Relaxed surfaces of P3Al4S2Tl (P-4m2)

Miller indices refer to the conventional cell with roughly a = 3.8 Å, c = 15.0 Å. A slab's termination, or an adsorbate's site, needn't be the most stable one. Unless it was free, the lattice is the bulk crystal's, which may come from another functional.

A (001) slab (8 Al, 6 P, 4 S and 2 Tl atoms), relaxed in r2SCAN+rVV10:
20
Lattice="5.3913 0 0 0 5.3913 0 0 0 29.4033" pbc="T T F"
Tl 2.696 0 7.652
S 0 0 9.246
S 2.696 2.696 9.246
Al 1.305 1.39 10.555
Al 4.086 4.001 10.555
P 2.696 0 11.882
P 0 2.696 11.98
Al 4.021 1.325 13.315
Al 1.37 4.066 13.315
P 0 0 14.702
P 2.696 2.696 14.702
Al 1.325 1.37 16.088
Al 4.066 4.021 16.088
P 2.696 0 17.423
P 0 2.696 17.522
Al 4.001 1.305 18.848
Al 1.39 4.086 18.848
S 0 0 20.158
S 2.696 2.696 20.158
Tl 0 2.696 21.751

A (001) slab (16 Al, 12 P, 8 S and 4 Tl atoms), relaxed in r2SCAN+rVV10 with the first 22 atoms held:
40
Lattice="5.3913 0 0 0 5.3913 0 0 0 44.4065" pbc="T T F"
P 0 0 14.702
P 2.696 2.696 14.702
Al 1.348 1.348 16.098
Al 4.044 4.044 16.098
P 2.696 0 17.494
P 0 2.696 17.494
Al 4.044 1.348 18.88
Al 1.348 4.044 18.88
S 0 0 20.205
S 2.696 2.696 20.205
Tl 2.696 0 22.203
Tl 0 2.696 22.203
S 0 0 24.201
S 2.696 2.696 24.201
Al 1.348 1.348 25.527
Al 4.044 4.044 25.527
P 2.696 0 26.913
P 0 2.696 26.913
Al 4.044 1.348 28.308
Al 1.348 4.044 28.308
P 0 0 29.705
P 2.696 2.696 29.705
Tl 2.696 0 7.652
S 0 0 9.246
S 2.696 2.696 9.246
Al 1.307 1.389 10.556
Al 4.084 4.003 10.556
P 2.696 0 11.888
P 0 2.696 11.976
Al 4.025 1.33 13.316
Al 1.366 4.062 13.316
Al 1.33 1.366 31.09
Al 4.062 4.025 31.09
P 2.696 0 32.431
P 0 2.696 32.518
Al 4.003 1.307 33.851
Al 1.389 4.084 33.851
S 0 0 35.16
S 2.696 2.696 35.16
Tl 0 2.696 36.754
